Relaxed surfaces of OThPt (P4/nmm)

Miller indices refer to the conventional cell with roughly a = 4.0 Å, c = 6.8 Å. A slab's termination, or an adsorbate's site, needn't be the most stable one. Unless it was free, the lattice is the bulk crystal's, which may come from another functional.

A (001) slab (4 O, 4 Pt and 4 Th atoms), relaxed in r2SCAN:
12
Lattice="3.8763 0 0 0 3.8763 0 0 0 28.6501" pbc="T T F"
Pt 2.907 2.907 7.883
Th 0.969 0.969 9.309
O 2.907 0.969 10.701
O 0.969 2.907 10.701
Th 2.907 2.907 12.086
Pt 0.969 0.969 13.583
Pt 2.907 2.907 15.068
Th 0.969 0.969 16.564
O 2.907 0.969 17.949
O 0.969 2.907 17.949
Th 2.907 2.907 19.341
Pt 0.969 0.969 20.767
